Relaxed point defects in LaPZn2N4 (P3121)

Each is one defect in a periodic cell, named by the atoms that it adds and removes. Nearby atoms may have rearranged, and its site needn't be the most stable one. Unless it was free, the lattice is the bulk crystal's, which may come from another functional.

One N vacancy (La12N47P12Zn24, charge +3), loosely relaxed in r2SCAN:
95
Lattice="10.2719 0 0 5.136 8.8957 0 0 0 12.6761" pbc="T T T"
La 9.259 6.97 0.03
La 14.292 7.002 0.02
La 6.724 2.59 0.056
La 11.737 2.676 0.079
N 6.642 6.611 0.724
N 3.923 2.117 0.776
N 9.185 2.169 0.786
N 11.72 6.599 0.791
Zn 4.397 4.112 1.108
Zn 12.087 8.568 1.111
Zn 9.509 4.116 1.156
Zn 6.882 8.402 1.458
N 6.3 4.196 2.023
N 11.438 4.174 2.042
N 8.858 8.597 2.014
N 14.007 8.625 2.013
P 4.39 1.215 2.104
P 9.541 1.236 2.109
P 6.992 5.695 2.093
P 12.114 5.69 2.12
N 0.928 1.082 2.17
N 6.035 1.084 2.154
N 3.489 5.518 2.179
N 8.63 5.523 2.194
Zn 1.922 2.688 3.135
Zn 7.051 2.695 3.125
Zn 4.476 7.146 3.12
Zn 9.635 7.145 3.137
N 3.804 2.016 3.423
N 8.945 2.034 3.423
N 11.518 6.477 3.44
N 6.399 6.562 3.371
La 4.708 4.442 4.22
La 9.876 4.449 4.247
La 12.432 8.888 4.227
La 2.198 0.034 4.322
N 6.381 2.404 5.009
N 11.511 2.393 5.031
N 8.938 6.874 5.023
N 14.1 6.859 5.02
Zn 4.516 1.744 5.336
Zn 9.624 1.738 5.324
Zn 7.055 6.199 5.294
Zn 12.213 6.188 5.34
N 3.49 3.355 6.246
P 1.846 3.192 6.344
P 6.981 3.204 6.321
N 8.629 3.372 6.257
P 9.554 7.648 6.347
P 4.418 7.653 6.347
N 6.076 7.809 6.301
N 11.196 7.811 6.26
N 3.744 0.269 6.447
N 8.877 0.266 6.43
N 6.291 4.713 6.38
N 11.446 4.703 6.431
Zn 1.839 0.346 7.301
Zn 6.957 0.319 7.333
Zn 4.358 4.768 7.312
Zn 9.543 4.767 7.332
N 1.472 2.268 7.678
N 6.613 2.299 7.655
N 4.042 6.72 7.657
N 9.162 6.727 7.665
La 4.095 1.892 8.426
La 9.142 1.922 8.401
La 6.646 6.207 8.37
La 11.743 6.324 8.415
N 4.987 4.316 9.229
N 12.699 8.781 9.243
N 10.136 4.317 9.253
N 7.65 8.807 9.377
Zn 11.666 3.068 9.536
Zn 14.149 7.436 9.53
Zn 6.527 3.035 9.578
Zn 9.109 7.392 9.575
P 6.342 8.863 10.252
N 5.635 1.358 10.451
P 4.006 4.469 10.547
N 8.179 5.784 10.485
N 13.314 5.804 10.473
P 6.588 0.005 10.569
N 10.798 1.351 10.591
N 3.013 3.135 10.649
P 9.154 4.444 10.573
N 5.595 7.516 10.6
N 8.193 3.1 10.659
N 10.74 7.572 10.672
Zn 6.527 5.792 11.543
Zn 11.656 5.882 11.535
Zn 9.064 1.419 11.575
Zn 4.137 1.76 11.56
N 7.576 0.122 11.888
N 4.993 4.549 11.873
N 10.133 4.587 11.905

One N vacancy (La12N47P12Zn24, charge -3), loosely relaxed in r2SCAN:
95
Lattice="10.2719 0 0 5.136 8.8957 0 0 0 12.6761" pbc="T T T"
N 4.047 2.15 0.771
N 6.608 6.627 0.783
N 11.713 6.613 0.806
N 9.008 2.234 0.922
Zn 6.904 8.625 1.008
Zn 4.364 4.136 1.08
Zn 9.53 4.145 1.132
Zn 12.06 8.557 1.157
N 6.294 4.203 2.038
N 11.421 4.191 2.04
N 8.848 8.64 2.008
P 4.4 1.25 2.103
P 6.976 5.711 2.108
P 12.111 5.694 2.114
N 13.97 8.653 2.062
N 0.88 1.086 2.185
N 6.039 1.072 2.244
P 9.504 1.273 2.162
N 3.481 5.52 2.202
N 8.618 5.546 2.202
Zn 1.909 2.689 3.06
Zn 7.069 2.707 3.097
Zn 4.475 7.146 3.081
Zn 9.627 7.151 3.086
N 3.785 2.04 3.418
N 6.369 6.504 3.424
N 11.508 6.489 3.436
N 8.94 2.016 3.526
La 2.155 0.004 4.205
La 9.872 4.436 4.241
La 4.738 4.454 4.22
La 7.318 0.027 4.263
N 6.374 2.414 5.01
N 11.518 2.4 5.016
N 8.959 6.855 4.995
N 14.074 6.859 4.999
Zn 4.5 1.745 5.325
Zn 7.077 6.194 5.332
Zn 12.193 6.207 5.34
Zn 9.639 1.762 5.456
N 3.507 3.376 6.204
N 8.622 3.386 6.238
N 6.062 7.802 6.209
P 1.868 3.201 6.323
P 6.988 3.197 6.341
P 4.42 7.634 6.327
P 9.568 7.645 6.321
N 11.214 7.837 6.255
N 8.884 0.239 6.448
N 3.733 0.253 6.374
N 6.302 4.708 6.397
N 11.443 4.702 6.394
Zn 1.788 0.304 7.356
Zn 7.03 0.356 7.388
Zn 4.386 4.741 7.367
Zn 9.539 4.711 7.369
N 6.571 2.286 7.643
N 4.03 6.702 7.632
N 9.204 6.698 7.62
N 1.515 2.3 7.66
La 6.646 6.334 8.448
La 4.037 1.848 8.454
La 11.782 6.31 8.46
La 9.413 1.729 8.767
N 7.677 8.688 9.162
N 5.045 4.338 9.253
N 10.166 4.359 9.265
N 12.681 8.729 9.289
Zn 6.566 3.001 9.529
Zn 11.724 3.112 9.545
Zn 9.137 7.446 9.527
Zn 14.269 7.512 9.516
P 1.33 0.041 10.34
N 5.581 1.331 10.445
N 8.201 5.779 10.476
N 13.346 5.806 10.503
N 3.08 3.135 10.638
P 9.162 4.439 10.583
P 4.05 4.468 10.565
N 5.673 7.425 10.579
P 11.673 8.882 10.59
N 8.197 3.102 10.683
N 10.744 7.516 10.662
Zn 3.907 1.411 11.533
Zn 6.535 5.841 11.552
Zn 11.682 5.861 11.594
N 2.326 0.2 11.764
Zn 9.16 1.253 11.754
N 5.024 4.565 11.891
N 10.125 4.607 11.915
N 7.421 0.156 11.956
La 11.667 2.538 12.534
La 9.168 7.039 12.636
La 14.376 7.12 12.585
La 6.613 2.55 12.651

One N vacancy (La12N47P12Zn24, charge -1), loosely relaxed in r2SCAN:
95
Lattice="10.2719 0 0 5.136 8.8957 0 0 0 12.6761" pbc="T T T"
La 6.636 2.549 0.004
N 4.028 2.176 0.787
N 6.6 6.631 0.768
N 11.719 6.611 0.8
N 9.008 2.24 0.924
Zn 6.905 8.613 1.03
Zn 4.381 4.157 1.077
Zn 9.51 4.152 1.136
Zn 12.049 8.563 1.154
N 6.298 4.208 2.038
N 11.427 4.185 2.03
N 8.851 8.649 2.015
P 4.399 1.261 2.111
P 6.977 5.718 2.102
P 12.114 5.692 2.113
N 13.975 8.653 2.061
N 0.885 1.098 2.179
N 6.039 1.085 2.239
P 9.504 1.275 2.161
N 3.485 5.529 2.2
N 8.62 5.561 2.196
Zn 1.915 2.701 3.085
Zn 7.073 2.715 3.108
Zn 4.481 7.151 3.089
Zn 9.632 7.159 3.092
N 3.791 2.049 3.433
N 6.372 6.51 3.422
N 11.51 6.485 3.436
N 8.938 2.017 3.525
La 2.153 0.004 4.185
La 7.312 0.021 4.239
La 9.87 4.439 4.228
La 4.739 4.454 4.203
N 6.389 2.407 5.03
N 11.524 2.406 5.013
N 8.957 6.846 5
N 14.087 6.87 5.009
Zn 4.506 1.744 5.32
Zn 7.068 6.195 5.328
Zn 12.211 6.194 5.331
Zn 9.65 1.745 5.411
N 3.51 3.361 6.241
N 6.064 7.811 6.241
P 1.868 3.195 6.323
N 8.644 3.353 6.282
P 4.419 7.643 6.339
P 9.57 7.628 6.32
N 11.216 7.812 6.255
N 3.757 0.244 6.391
P 7.002 3.19 6.353
N 6.319 4.702 6.416
N 11.46 4.703 6.424
N 8.887 0.255 6.474
Zn 1.864 0.305 7.309
Zn 4.416 4.751 7.336
Zn 6.988 0.317 7.355
Zn 9.557 4.718 7.362
N 1.486 2.27 7.643
N 4.035 6.712 7.644
N 9.211 6.687 7.631
N 6.63 2.273 7.677
La 4.094 1.826 8.434
La 6.65 6.328 8.437
La 11.773 6.337 8.443
La 9.241 1.782 8.619
N 4.998 4.307 9.237
N 7.683 8.715 9.16
N 10.146 4.236 9.273
N 12.685 8.751 9.279
Zn 11.753 3.09 9.472
Zn 9.115 7.417 9.542
Zn 14.219 7.465 9.546
Zn 6.524 3.018 9.58
P 1.456 0.086 10.421
N 5.575 1.332 10.44
N 8.188 5.751 10.462
N 13.302 5.791 10.45
N 5.65 7.565 10.518
N 3.039 3.117 10.645
P 9.145 4.405 10.593
P 4.013 4.46 10.553
N 10.739 7.522 10.638
P 11.672 8.889 10.588
N 8.187 3.062 10.679
Zn 6.511 5.892 11.533
Zn 3.934 1.442 11.561
Zn 11.659 5.864 11.583
N 2.408 0.172 11.811
Zn 9.169 1.257 11.752
N 7.43 0.154 11.948
N 4.992 4.606 11.867
N 10.125 4.574 11.907
La 11.641 2.531 12.615
La 14.349 7.142 12.619
La 9.181 7.04 12.661

One N vacancy (La12N47P12Zn24, charge -2, atomic moments summing to 0.5 μB), relaxed in r2SCAN:
95
Lattice="10.2719 0 0 5.136 8.8957 0 0 0 12.6761" pbc="T T T"
N 4.035 2.16 0.778
N 6.6 6.63 0.776
N 11.715 6.61 0.801
N 9.007 2.235 0.923
Zn 6.904 8.622 1.014
Zn 4.367 4.142 1.079
Zn 9.517 4.148 1.134
Zn 12.052 8.559 1.157
N 6.292 4.205 2.039
N 11.421 4.187 2.034
N 8.849 8.643 2.012
P 4.399 1.253 2.106
P 6.973 5.714 2.105
P 12.111 5.691 2.112
N 13.971 8.652 2.06
N 0.883 1.094 2.176
N 6.039 1.077 2.241
P 9.504 1.272 2.161
N 3.482 5.523 2.202
N 8.616 5.553 2.197
Zn 1.91 2.694 3.072
Zn 7.071 2.709 3.102
Zn 4.475 7.148 3.087
Zn 9.628 7.153 3.09
N 3.786 2.042 3.423
N 6.367 6.506 3.424
N 11.507 6.484 3.435
N 8.941 2.013 3.527
La 2.154 0.002 4.195
La 9.868 4.437 4.24
La 4.737 4.453 4.218
La 7.312 0.026 4.258
N 6.379 2.41 5.018
N 11.521 2.398 5.016
N 8.958 6.852 4.998
N 14.08 6.865 5.008
Zn 4.503 1.743 5.32
Zn 7.073 6.195 5.331
Zn 12.199 6.202 5.335
Zn 9.642 1.755 5.444
N 3.508 3.367 6.225
N 6.067 7.806 6.231
P 1.867 3.197 6.322
P 6.996 3.191 6.346
N 8.632 3.373 6.255
P 4.423 7.637 6.337
P 9.571 7.636 6.321
N 11.217 7.827 6.26
N 3.749 0.249 6.383
N 6.31 4.704 6.406
N 11.449 4.701 6.404
N 8.892 0.246 6.469
Zn 1.843 0.303 7.327
Zn 7.021 0.34 7.375
Zn 4.398 4.74 7.359
Zn 9.544 4.714 7.363
N 4.036 6.703 7.641
N 9.206 6.692 7.625
N 1.501 2.284 7.654
N 6.596 2.277 7.656
La 4.072 1.837 8.443
La 6.65 6.318 8.441
La 11.774 6.325 8.445
La 9.37 1.739 8.726
N 5.024 4.319 9.249
N 7.677 8.699 9.161
N 10.154 4.314 9.265
N 12.689 8.739 9.289
Zn 6.554 3.003 9.543
Zn 11.764 3.171 9.477
Zn 9.126 7.435 9.534
Zn 14.24 7.478 9.534
P 1.385 0.059 10.377
N 5.577 1.33 10.439
N 8.194 5.768 10.472
N 13.326 5.8 10.48
N 5.66 7.485 10.544
N 3.054 3.129 10.643
P 9.152 4.427 10.587
P 4.033 4.464 10.562
N 10.74 7.52 10.649
P 11.672 8.885 10.588
N 8.192 3.088 10.679
Zn 3.917 1.428 11.544
Zn 6.517 5.871 11.54
Zn 11.669 5.865 11.586
N 2.36 0.19 11.781
Zn 9.156 1.254 11.755
N 5.008 4.583 11.882
N 10.124 4.592 11.91
N 7.421 0.155 11.953
La 11.662 2.543 12.565
La 14.357 7.12 12.606
La 6.614 2.555 12.663
La 9.172 7.043 12.65

One La vacancy (La11N48P12Zn24, charge -3), loosely relaxed in r2SCAN:
95
Lattice="10.2719 0 0 5.136 8.8957 0 0 0 12.6761" pbc="T T T"
La 4.06 7.009 0.023
La 9.175 7.026 0.036
La 1.488 2.526 0.07
N 4.071 2.157 0.741
N 9.102 2.174 0.785
N 6.603 6.602 0.79
N 11.746 6.594 0.792
Zn 4.387 4.104 1.124
Zn 9.552 4.128 1.127
Zn 12.095 8.55 1.108
Zn 7.013 8.526 1.334
N 6.337 4.133 1.945
N 8.974 8.631 1.921
N 11.448 4.152 2.046
N 14.01 8.619 2.014
N 0.894 1.108 2.087
P 4.45 1.247 2.08
P 9.54 1.242 2.088
P 6.976 5.65 2.096
P 12.113 5.662 2.122
N 6.102 1.077 2.171
N 3.496 5.523 2.179
N 8.623 5.53 2.195
Zn 7.068 2.691 3.1
Zn 4.54 7.186 3.138
Zn 1.938 2.358 3.242
Zn 9.486 7.253 3.215
N 8.942 2.007 3.424
N 3.9 2.103 3.359
N 6.31 6.338 3.408
N 11.505 6.478 3.43
La 7.301 0.004 4.219
La 4.778 4.428 4.222
La 9.915 4.46 4.208
N 6.366 2.42 5.008
N 11.447 2.558 5.031
N 14.079 6.89 5.014
N 9.035 6.791 5.085
Zn 4.352 1.645 5.232
Zn 7.072 6.538 5.196
Zn 9.676 1.712 5.301
Zn 12.205 6.204 5.336
N 3.486 3.367 6.244
P 6.976 3.234 6.317
P 12.112 3.248 6.342
N 8.63 3.372 6.256
P 14.676 7.656 6.35
N 11.239 7.816 6.268
N 8.872 0.279 6.427
N 6.308 4.744 6.394
P 9.586 7.649 6.362
N 6.03 7.788 6.353
N 3.837 0.264 6.525
N 11.47 4.766 6.496
Zn 1.875 0.37 7.109
Zn 6.96 0.344 7.33
Zn 4.416 4.766 7.314
Zn 9.523 4.786 7.314
N 1.471 2.296 7.648
N 6.611 2.302 7.646
N 3.973 6.722 7.651
N 9.214 6.736 7.698
La 4.038 1.868 8.409
La 9.194 1.885 8.417
La 6.628 6.363 8.372
La 11.754 6.335 8.453
N 4.987 4.332 9.238
N 10.128 4.305 9.241
N 7.553 8.779 9.23
N 12.698 8.77 9.242
Zn 6.502 3.031 9.538
Zn 11.648 3.009 9.58
Zn 9.068 7.493 9.582
Zn 14.216 7.46 9.559
N 5.606 1.339 10.456
N 10.74 1.341 10.479
N 8.178 5.787 10.467
N 13.304 5.792 10.49
P 1.452 0 10.562
P 6.576 0.001 10.559
N 3.043 3.111 10.648
N 8.166 3.107 10.627
P 9.142 4.445 10.557
P 4.007 4.452 10.56
N 5.604 7.557 10.635
N 10.743 7.558 10.657
Zn 3.928 1.4 11.533
Zn 6.509 5.889 11.535
Zn 9.079 1.436 11.554
Zn 11.637 5.865 11.577
N 2.416 0.114 11.897
N 7.564 0.125 11.876
N 4.993 4.59 11.878
N 10.122 4.564 11.881
La 6.61 2.551 12.666

One La vacancy (La11N48P12Zn24, charge -2, atomic moments summing to 0.8 μB), loosely relaxed in r2SCAN:
95
Lattice="10.2719 0 0 5.136 8.8957 0 0 0 12.6761" pbc="T T T"
La 4.061 7.011 0.022
La 9.179 7.022 0.027
La 1.486 2.536 0.063
N 4.074 2.157 0.747
N 9.101 2.177 0.784
N 6.609 6.603 0.792
N 11.742 6.596 0.796
Zn 4.386 4.112 1.122
Zn 9.551 4.128 1.124
Zn 12.096 8.553 1.105
Zn 7.011 8.532 1.32
N 6.339 4.135 1.948
N 8.966 8.635 1.931
N 14.004 8.625 2.022
N 0.893 1.11 2.082
P 4.452 1.245 2.078
P 9.54 1.245 2.086
N 11.45 4.152 2.051
P 6.978 5.652 2.095
P 12.111 5.665 2.124
N 6.101 1.079 2.174
N 3.495 5.527 2.185
N 8.625 5.531 2.195
Zn 7.072 2.694 3.098
Zn 4.542 7.192 3.138
Zn 1.93 2.357 3.24
Zn 9.497 7.242 3.199
N 8.945 2.017 3.424
N 3.891 2.1 3.361
N 6.311 6.337 3.411
N 11.501 6.476 3.435
La 7.299 -0.001 4.214
La 4.78 4.44 4.219
La 9.924 4.451 4.207
N 6.362 2.425 5.004
N 11.447 2.553 5.032
N 14.083 6.879 5.019
N 9.02 6.81 5.077
Zn 4.362 1.658 5.24
Zn 7.063 6.53 5.203
Zn 9.676 1.704 5.305
Zn 12.212 6.201 5.339
N 3.488 3.364 6.245
N 8.629 3.371 6.249
P 6.976 3.233 6.316
P 12.114 3.245 6.344
N 11.235 7.817 6.265
N 8.871 0.271 6.426
N 6.313 4.745 6.392
P 9.588 7.651 6.363
P 14.678 7.651 6.357
N 6.031 7.785 6.358
N 3.822 0.26 6.499
N 11.473 4.763 6.493
Zn 1.87 0.367 7.12
Zn 6.964 0.342 7.331
Zn 4.415 4.765 7.315
Zn 9.525 4.782 7.314
N 1.477 2.294 7.649
N 6.609 2.3 7.641
N 3.971 6.718 7.657
N 9.215 6.739 7.692
La 4.04 1.873 8.418
La 9.203 1.88 8.422
La 6.622 6.358 8.383
La 11.761 6.329 8.464
N 4.987 4.328 9.24
N 10.124 4.307 9.236
N 7.551 8.78 9.227
N 12.697 8.769 9.241
Zn 6.505 3.029 9.537
Zn 11.647 3.01 9.58
Zn 9.067 7.49 9.584
Zn 14.215 7.46 9.564
N 5.604 1.339 10.457
N 10.741 1.342 10.481
N 8.175 5.789 10.467
N 13.305 5.791 10.493
P 1.449 0.001 10.561
P 6.574 0 10.558
N 3.041 3.108 10.647
N 8.168 3.107 10.623
P 4.005 4.45 10.562
P 9.139 4.447 10.555
N 5.605 7.557 10.635
N 10.742 7.557 10.655
Zn 3.929 1.403 11.532
Zn 6.509 5.887 11.539
Zn 9.077 1.437 11.554
Zn 11.639 5.866 11.579
N 2.418 0.112 11.895
N 7.562 0.125 11.875
N 4.991 4.587 11.881
N 10.124 4.563 11.876
La 6.618 2.559 12.655

One P vacancy (La12N48P11Zn24, charge -5), loosely relaxed in r2SCAN:
95
Lattice="10.2719 0 0 5.136 8.8957 0 0 0 12.6761" pbc="T T T"
N 4.141 2.166 0.823
N 9.122 2.16 0.838
N 6.586 6.574 0.828
N 11.763 6.61 0.804
Zn 4.333 4.129 1.123
Zn 9.616 4.127 1.068
Zn 12.124 8.564 1.113
Zn 7.001 8.551 1.181
N 11.443 4.196 2.037
N 14.004 8.634 2.047
P 9.545 1.244 2.135
N 6.305 4.176 2.067
P 6.999 5.673 2.139
P 12.135 5.691 2.113
N 0.909 1.043 2.238
N 6.101 1.061 2.249
P 4.457 1.267 2.154
N 3.498 5.507 2.247
N 8.638 5.499 2.22
N 8.905 8.659 2.203
Zn 1.949 2.69 3.023
Zn 7.092 2.703 3.114
Zn 4.526 7.139 3.059
Zn 9.666 7.125 3.116
N 3.839 2.113 3.436
N 11.538 6.492 3.438
N 8.957 2.027 3.467
N 6.401 6.474 3.463
La 2.212 0.001 4.218
La 7.335 0.004 4.222
La 9.902 4.429 4.2
La 4.767 4.466 4.242
N 6.402 2.407 5.015
N 11.536 2.424 4.984
N 8.974 6.786 5.013
N 14.095 6.873 4.981
Zn 4.529 1.771 5.329
Zn 12.23 6.195 5.336
Zn 9.662 1.758 5.386
Zn 7.085 6.203 5.423
N 3.502 3.397 6.228
N 8.635 3.389 6.205
N 11.237 7.833 6.206
N 6.047 7.851 6.216
N 3.765 0.239 6.251
P 1.862 3.224 6.308
P 7 3.206 6.339
P 9.592 7.63 6.294
P 14.682 7.655 6.313
N 8.868 0.264 6.407
N 6.305 4.701 6.418
N 11.438 4.723 6.386
Zn 1.863 0.342 7.281
Zn 6.988 0.329 7.342
Zn 9.47 4.767 7.331
Zn 4.478 4.767 7.386
N 1.453 2.32 7.616
N 6.634 2.285 7.647
N 3.996 6.736 7.609
N 9.276 6.732 7.625
La 3.981 1.776 8.481
La 11.708 6.292 8.46
La 9.256 1.822 8.597
La 6.581 6.671 8.698
N 7.82 8.847 8.99
N 10.067 4.369 9.223
N 12.664 8.74 9.238
N 4.934 4.297 9.264
Zn 6.471 3.07 9.515
Zn 14.134 7.411 9.547
Zn 11.619 3.024 9.572
Zn 9.129 7.595 9.568
N 5.628 1.351 10.465
N 10.529 1.613 10.475
N 13.185 5.681 10.452
N 8.171 5.865 10.485
P 6.564 0.001 10.564
N 3.027 3.032 10.648
P 3.951 4.395 10.569
P 9.092 4.498 10.56
N 5.401 7.281 10.641
N 8.046 3.218 10.675
N 10.766 7.546 10.659
Zn 6.479 5.865 11.548
Zn 3.984 1.303 11.553
Zn 8.99 1.485 11.574
Zn 11.606 5.826 11.614
N 7.529 0.152 11.893
N 4.928 4.524 11.906
N 10.077 4.59 11.867
N 2.687 0.05 12.153
La 1.439 2.205 12.432
La 4.121 7.074 12.528
La 9.101 7.13 12.638
La 6.56 2.595 12.674

One P vacancy (La12N48P11Zn24, charge -4, atomic moments summing to 0.7 μB), loosely relaxed in r2SCAN:
95
Lattice="10.2719 0 0 5.136 8.8957 0 0 0 12.6761" pbc="T T T"
N 4.106 2.146 0.791
N 9.108 2.163 0.844
N 6.595 6.573 0.812
N 11.732 6.606 0.803
Zn 4.333 4.124 1.113
Zn 9.578 4.111 1.094
Zn 12.125 8.557 1.111
Zn 6.949 8.528 1.175
N 11.429 4.186 2.037
N 13.999 8.628 2.046
P 4.432 1.244 2.122
P 9.534 1.24 2.137
N 6.299 4.173 2.058
P 6.991 5.672 2.132
P 12.12 5.685 2.111
N 8.879 8.631 2.111
N 0.901 1.047 2.224
N 6.075 1.052 2.227
N 3.484 5.497 2.239
N 8.633 5.498 2.213
Zn 1.935 2.688 3.043
Zn 7.079 2.693 3.108
Zn 4.505 7.13 3.068
Zn 9.645 7.127 3.115
N 3.821 2.074 3.416
N 6.39 6.475 3.45
N 11.524 6.487 3.434
N 8.95 2.02 3.472
La 9.898 4.436 4.226
La 4.757 4.466 4.245
La 7.332 8.894 4.238
La 12.464 8.894 4.23
N 6.398 2.412 5.011
N 11.533 2.42 4.993
N 8.968 6.804 5.007
N 14.094 6.873 4.993
Zn 4.528 1.765 5.315
Zn 12.226 6.196 5.334
Zn 9.659 1.758 5.396
Zn 7.083 6.204 5.416
N 3.507 3.397 6.226
N 8.641 3.39 6.215
N 11.232 7.833 6.216
N 6.054 7.851 6.224
N 3.763 0.245 6.262
P 1.867 3.217 6.315
P 7.005 3.206 6.338
P 9.587 7.634 6.3
P 14.687 7.653 6.326
N 8.873 0.262 6.42
N 6.313 4.704 6.418
N 11.448 4.719 6.389
Zn 1.868 0.337 7.3
Zn 6.993 0.33 7.346
Zn 9.483 4.764 7.344
Zn 4.483 4.77 7.382
N 1.456 2.312 7.624
N 6.641 2.284 7.647
N 4 6.735 7.624
N 9.262 6.726 7.623
La 4.006 1.79 8.449
La 11.716 6.289 8.451
La 9.271 1.827 8.601
La 6.595 6.639 8.672
N 7.832 8.86 9.025
N 10.087 4.365 9.235
N 12.673 8.738 9.244
N 4.957 4.313 9.264
Zn 6.482 3.065 9.513
Zn 11.642 3.013 9.567
Zn 14.163 7.429 9.554
Zn 9.139 7.585 9.558
N 5.629 1.35 10.465
N 10.577 1.627 10.533
N 13.206 5.699 10.452
N 8.183 5.858 10.492
P 6.566 -0.001 10.568
N 3.036 3.059 10.641
P 3.971 4.413 10.566
P 9.108 4.491 10.564
N 5.444 7.296 10.649
N 8.062 3.214 10.67
N 10.76 7.549 10.671
Zn 3.949 1.384 11.492
Zn 6.486 5.84 11.544
Zn 9.015 1.464 11.59
Zn 11.627 5.838 11.595
N 7.536 0.154 11.892
N 4.943 4.518 11.905
N 10.086 4.601 11.889
N 2.658 0.136 12.158
La 1.407 2.354 12.484
La 4.116 7.065 12.529
La 9.154 7.026 12.643
La 6.578 2.589 12.661

One interstitial N atom (La12N49P12Zn24, charge +1, atomic moments summing to 1.5 μB), loosely relaxed in r2SCAN:
97
Lattice="10.2719 0 0 5.136 8.8957 0 0 0 12.6761" pbc="T T T"
La 9.174 7.009 0.004
N 4.207 1.865 0.764
N 9.122 2.175 0.778
N 6.582 6.61 0.8
N 11.715 6.636 0.796
N 3.421 2.879 0.981
Zn 4.54 4.487 1.1
Zn 6.92 8.579 1.105
Zn 12.107 8.568 1.137
Zn 9.495 4.146 1.161
N 6.307 4.185 2.03
N 14.017 8.648 2.016
P 9.541 1.261 2.104
N 11.401 4.231 2.051
P 6.98 5.708 2.132
P 12.098 5.73 2.127
N 8.871 8.547 2.088
N 0.917 1.104 2.156
N 8.61 5.526 2.224
N 3.473 5.621 2.244
N 6.103 1.012 2.277
P 4.497 1.056 2.283
Zn 1.952 2.698 3.012
Zn 7.081 2.718 3.139
Zn 4.498 7.186 3.122
Zn 9.623 7.093 3.163
N 3.829 1.971 3.438
N 8.955 2.047 3.431
N 6.363 6.486 3.448
N 11.51 6.517 3.454
La 9.904 4.439 4.241
La 4.715 4.462 4.232
La 2.131 0.004 4.252
La 12.466 8.885 4.272
N 6.372 2.425 5.015
N 11.528 2.421 4.986
N 8.932 6.855 5.04
N 14.082 6.873 5.027
Zn 9.644 1.752 5.338
Zn 7.063 6.195 5.35
Zn 4.51 1.743 5.357
Zn 12.194 6.202 5.353
N 3.493 3.377 6.243
P 6.978 3.212 6.333
P 12.119 3.205 6.317
N 8.624 3.376 6.254
P 9.542 7.652 6.347
P 14.684 7.658 6.349
N 6.056 7.826 6.268
N 11.189 7.826 6.268
N 3.723 0.267 6.423
N 8.87 0.274 6.431
N 6.29 4.717 6.422
N 11.438 4.712 6.423
Zn 4.376 4.78 7.337
Zn 9.519 4.778 7.336
Zn 1.818 0.322 7.353
Zn 6.942 0.324 7.359
N 1.462 2.285 7.634
N 6.596 2.292 7.652
N 4.022 6.736 7.66
N 9.168 6.737 7.67
La 4.055 1.893 8.4
La 9.172 1.885 8.422
La 6.612 6.32 8.442
La 11.738 6.322 8.456
N 4.968 4.32 9.236
N 10.118 4.317 9.252
N 7.555 8.78 9.253
N 12.684 8.764 9.257
Zn 6.495 3.039 9.545
Zn 11.649 3.023 9.514
Zn 14.204 7.461 9.541
Zn 9.066 7.472 9.561
N 10.702 1.329 10.448
N 5.593 1.353 10.462
N 8.154 5.798 10.466
N 13.298 5.788 10.496
P 6.546 0.001 10.561
N 3.019 3.099 10.639
N 8.152 3.115 10.647
P 3.99 4.444 10.56
P 9.119 4.461 10.557
N 5.586 7.551 10.637
P 6.548 8.89 10.551
N 10.717 7.56 10.658
Zn 3.865 1.346 11.384
Zn 9.017 1.394 11.504
Zn 6.501 5.891 11.551
Zn 11.639 5.884 11.579
N 2.381 0.137 11.89
N 7.517 0.146 11.896
N 5.021 4.561 11.859
N 10.08 4.606 11.899
La 6.646 2.6 12.644
La 11.554 2.609 12.569
La 14.293 7.114 12.635

One interstitial N atom (La12N49P12Zn24, charge +3), loosely relaxed in r2SCAN:
97
Lattice="10.2719 0 0 5.136 8.8957 0 0 0 12.6761" pbc="T T T"
N 4.223 1.82 0.698
N 9.158 2.172 0.782
N 6.579 6.599 0.814
N 11.701 6.625 0.806
Zn 4.562 4.547 1.085
Zn 6.871 8.551 1.101
Zn 12.148 8.55 1.115
Zn 9.501 4.134 1.155
N 3.643 2.762 1.432
N 6.315 4.18 2.034
N 11.405 4.217 2.028
N 14.015 8.641 2.016
P 4.58 0.91 2.111
P 9.538 1.252 2.106
P 6.989 5.697 2.144
P 12.095 5.721 2.132
N 0.918 1.073 2.192
N 8.622 5.519 2.229
N 3.471 5.612 2.245
N 8.829 8.529 2.193
N 6.128 0.988 2.292
N 3.749 2.341 2.724
Zn 1.696 2.699 3.136
Zn 7.101 2.736 3.131
Zn 4.497 7.18 3.106
Zn 9.642 7.057 3.199
N 8.958 2.047 3.434
N 6.364 6.473 3.463
N 11.518 6.493 3.469
La 9.847 4.445 4.285
La 4.712 4.503 4.254
La 7.2 8.821 4.313
La 12.495 8.854 4.298
N 11.548 2.349 5.028
N 6.348 2.433 4.973
N 14.094 6.853 5.035
N 8.923 6.821 5.056
Zn 9.631 1.737 5.354
Zn 7.071 6.148 5.378
Zn 12.212 6.162 5.366
Zn 4.66 1.738 5.644
N 3.504 3.347 6.235
P 1.858 3.176 6.346
P 6.965 3.196 6.332
N 8.609 3.351 6.262
N 6.064 7.8 6.287
N 11.193 7.798 6.268
N 3.714 0.243 6.389
N 8.879 0.254 6.442
N 6.284 4.695 6.435
N 11.439 4.677 6.421
P 4.416 7.634 6.365
P 9.553 7.622 6.353
Zn 1.822 0.3 7.379
Zn 6.958 0.283 7.374
Zn 4.371 4.754 7.359
Zn 9.507 4.757 7.36
N 6.528 2.247 7.611
N 1.473 2.266 7.665
N 4.025 6.711 7.671
N 9.162 6.726 7.679
La 9.188 1.857 8.444
La 4.012 1.879 8.5
La 6.619 6.295 8.463
La 11.741 6.302 8.465
N 10.118 4.317 9.249
N 4.96 4.29 9.252
N 7.568 8.772 9.275
N 12.693 8.757 9.265
Zn 6.497 3.003 9.518
Zn 14.205 7.455 9.543
Zn 11.63 3.031 9.552
Zn 9.077 7.458 9.574
N 5.594 1.342 10.47
N 10.733 1.339 10.484
N 8.165 5.788 10.497
N 13.306 5.785 10.51
N 8.156 3.098 10.621
P 3.987 4.438 10.574
P 9.128 4.444 10.559
N 5.592 7.551 10.648
P 6.559 8.888 10.573
P 11.689 8.891 10.567
N 3.005 3.103 10.685
N 10.725 7.553 10.673
Zn 3.872 1.359 11.41
Zn 9.065 1.402 11.526
Zn 6.499 5.887 11.562
Zn 11.638 5.869 11.58
N 2.404 0.111 11.914
N 7.53 0.165 11.899
N 5.018 4.542 11.873
N 10.103 4.565 11.894
La 6.695 2.631 12.592
La 11.639 2.619 12.641
La 14.291 7.133 12.601
La 9.172 6.956 12.667
